Relaxed structures: P63/mmc Er(10-10) on Pnma Cr3C2(001)

3 cells of Er(10-10) on 4 of Cr3C2(001), with [0001] along [010]; the film is strained by +1.5% and +1.1% in the plane and −0.9% along its normal. The learned potential PET-MAD placed the film on the substrate, for up to three pairs of terminations. DFT then relaxed up to 6 Å on each side of the interface, with the rest of the substrate held and the rest of the film rigid, and the same atoms of each slab alone.

The interface (C32Cr48Er24), relaxed in r2SCAN+rVV10:
104
Lattice="5.5796 0 0 0 10.8641 0 0 0 35.84" pbc="T T F"
C 2.088 3.154 6.873
C 4.878 3.154 6.873
C 2.088 8.586 6.873
C 4.878 8.586 6.873
Cr 0.694 1.8 7.034
Cr 3.484 1.8 7.034
Cr 0.694 7.232 7.034
Cr 3.484 7.232 7.034
Cr 0.695 4.395 7.415
Cr 3.485 4.395 7.415
Cr 0.695 9.827 7.415
Cr 3.485 9.827 7.415
C 2.09 0.463 7.603
C 4.88 0.463 7.603
C 2.09 5.895 7.603
C 4.88 5.895 7.603
Cr 2.092 2.804 8.961
Cr 4.882 2.804 8.961
Cr 2.092 8.236 8.961
Cr 4.882 8.236 8.961
Cr 0.694 0.763 9.178
Cr 3.484 0.763 9.178
Cr 0.694 6.195 9.178
Cr 3.484 6.195 9.178
C 0.697 4.19 9.407
C 3.486 4.19 9.407
C 0.697 9.622 9.407
C 3.486 9.622 9.407
C 2.091 1.323 10.54
C 4.88 1.323 10.54
C 2.091 6.755 10.54
C 4.88 6.755 10.54
Cr 2.09 4.733 10.761
Cr 4.88 4.733 10.761
Cr 2.09 10.165 10.761
Cr 4.88 10.165 10.761
Cr 0.695 2.659 11.139
Cr 3.485 2.659 11.139
Cr 0.695 8.091 11.139
Cr 3.485 8.091 11.139
C 0.696 4.913 12.283
C 3.485 4.916 12.27
C 0.696 10.322 12.285
C 3.485 10.313 12.287
Cr 2.088 1.015 12.565
Cr 4.883 1.015 12.565
Cr 2.09 6.464 12.567
Cr 4.881 6.464 12.567
Cr 2.096 3.758 13.093
Cr 4.875 3.758 13.093
Cr 2.085 9.167 13.111
Cr 4.886 9.167 13.111
C 3.485 2.202 13.346
C 0.696 2.193 13.359
C 0.696 7.611 13.416
C 3.485 7.596 13.422
Cr 0.696 5.419 14.518
Cr 3.485 5.396 14.503
Cr 3.486 10.822 14.479
Cr 0.696 10.836 14.563
Cr 2.084 2.064 14.889
Cr 4.887 2.064 14.888
Cr 2.106 7.496 14.952
Cr 4.865 7.496 14.952
C 2.094 4.037 15.13
C 4.877 4.037 15.13
C 2.084 9.493 15.155
C 4.887 9.493 15.155
C 3.486 1.368 16.085
C 0.696 1.466 16.22
C 0.696 6.764 16.178
Cr 0.695 3.51 16.396
C 3.486 7.041 16.411
Cr 0.696 8.852 16.434
Cr 3.486 3.423 16.471
Cr 3.486 9.028 16.473
Cr 2.103 0.146 16.648
Cr 4.869 0.147 16.649
Cr 2.194 5.527 16.565
Cr 4.778 5.528 16.566
Er 0.7 2.11 18.635
Er 0.699 5.837 18.822
Er 3.489 7.597 18.901
Er 0.699 9.681 18.938
Er 3.491 4.105 19.329
Er 3.489 0.442 19.381
Er 0.706 7.751 21.524
Er 0.706 4.072 21.623
Er 0.705 0.563 21.675
Er 3.496 2.324 22.427
Er 3.496 5.933 22.375
Er 3.496 9.548 22.418
Er 0.706 2.315 24.525
Er 0.706 5.936 24.525
Er 0.706 9.558 24.525
Er 3.495 0.508 25.59
Er 3.495 4.13 25.59
Er 3.495 7.751 25.59
Er 0.704 0.499 27.576
Er 0.704 4.121 27.576
Er 0.704 7.742 27.576
Er 3.492 2.313 28.668
Er 3.492 5.935 28.668
Er 3.492 9.556 28.668

The strained slab of P63/mmc Er(10-10) alone (Er24), relaxed in r2SCAN+rVV10:
24
Lattice="5.5796 0 0 0 10.8641 0 0 0 24" pbc="T T F"
Er 0.73 2.307 7.031
Er 0.73 5.929 7.031
Er 0.73 9.55 7.031
Er 3.519 0.497 8.09
Er 3.519 4.118 8.09
Er 3.519 7.739 8.09
Er 0.729 0.497 9.941
Er 0.729 4.118 9.941
Er 0.729 7.739 9.941
Er 3.519 2.308 11.015
Er 3.519 5.929 11.015
Er 3.519 9.55 11.015
Er 0.73 2.306 13.089
Er 0.73 5.927 13.089
Er 0.73 9.549 13.089
Er 3.519 0.499 14.153
Er 3.519 4.12 14.153
Er 3.519 7.742 14.153
Er 0.728 0.49 16.14
Er 0.728 4.112 16.14
Er 0.728 7.733 16.14
Er 3.516 2.304 17.232
Er 3.516 5.926 17.232
Er 3.516 9.547 17.232

The interface (C32Cr48Er24), relaxed in r2SCAN+rVV10:
104
Lattice="5.5796 0 0 0 10.8641 0 0 0 35.84" pbc="T T F"
Cr 0.7 5.384 6.939
Cr 3.489 5.384 6.939
Cr 0.7 10.816 6.939
Cr 3.489 10.816 6.939
Cr 2.088 1.985 7.114
Cr 4.878 1.985 7.114
Cr 2.088 7.417 7.114
Cr 4.878 7.417 7.114
C 2.094 4.061 7.364
C 4.884 4.061 7.364
C 2.094 9.493 7.364
C 4.884 9.493 7.364
C 0.695 1.438 8.393
C 3.485 1.438 8.393
C 0.695 6.87 8.393
C 3.485 6.87 8.393
Cr 0.698 3.42 8.606
Cr 3.488 3.42 8.606
Cr 0.698 8.852 8.606
Cr 3.488 8.852 8.606
Cr 2.093 0.064 8.994
Cr 4.882 0.064 8.994
Cr 2.093 5.496 8.994
Cr 4.882 5.496 8.994
C 2.093 3.276 10.173
C 4.883 3.276 10.173
C 2.093 8.708 10.173
C 4.883 8.708 10.173
Cr 0.698 1.73 10.44
Cr 3.487 1.73 10.44
Cr 0.698 7.162 10.44
Cr 3.487 7.162 10.44
Cr 0.697 4.431 10.979
Cr 3.487 4.431 10.979
Cr 0.697 9.864 10.979
Cr 3.487 9.864 10.979
C 2.093 0.556 11.244
C 4.883 0.556 11.244
C 2.093 5.989 11.244
C 4.883 5.989 11.244
Cr 2.091 2.815 12.426
Cr 4.883 2.816 12.426
Cr 2.09 8.236 12.418
Cr 4.885 8.236 12.418
Cr 0.697 0.75 12.762
Cr 3.488 0.748 12.756
Cr 0.697 6.172 12.774
Cr 3.488 6.182 12.779
C 0.697 4.169 13.014
C 3.487 4.16 13.015
C 0.698 9.594 12.98
C 3.487 9.589 12.983
C 2.098 1.314 14.092
C 4.877 1.313 14.094
C 2.078 6.752 14.115
C 4.897 6.751 14.119
Cr 2.106 10.158 14.332
Cr 4.869 10.157 14.335
Cr 2.1 4.736 14.368
Cr 4.874 4.736 14.369
Cr 0.697 2.665 14.561
Cr 3.487 2.66 14.585
Cr 0.698 8.124 14.557
Cr 3.488 8.1 14.577
C 0.696 10.33 15.785
C 3.488 5.052 15.876
C 3.49 10.434 15.93
C 0.697 5.077 15.997
Cr 2.086 1.063 16.105
Cr 4.888 1.064 16.108
Cr 2.067 6.511 16.172
Cr 4.907 6.51 16.176
Cr 2.039 3.684 16.52
Cr 4.933 3.683 16.522
C 3.492 7.806 16.506
C 0.698 2.295 16.611
Cr 2.037 9.115 16.568
Cr 4.937 9.113 16.581
C 3.487 2.315 16.741
C 0.739 7.712 17.465
Er 3.474 0.162 18.403
Er 3.473 4.049 18.757
Er 0.672 5.696 18.817
Er 3.414 7.553 18.763
Er 0.684 2.102 19.04
Er 0.668 9.331 19.323
Er 3.479 1.976 21.424
Er 3.48 5.684 21.482
Er 3.474 9.329 21.543
Er 0.687 0.251 22.319
Er 0.689 3.849 22.278
Er 0.688 7.471 22.28
Er 3.475 0.23 24.395
Er 3.475 3.851 24.395
Er 3.475 7.473 24.395
Er 0.685 2.044 25.459
Er 0.685 5.666 25.459
Er 0.685 9.287 25.459
Er 3.473 2.035 27.445
Er 3.473 5.657 27.445
Er 3.473 9.278 27.445
Er 0.681 0.228 28.537
Er 0.681 3.85 28.537
Er 0.681 7.471 28.537
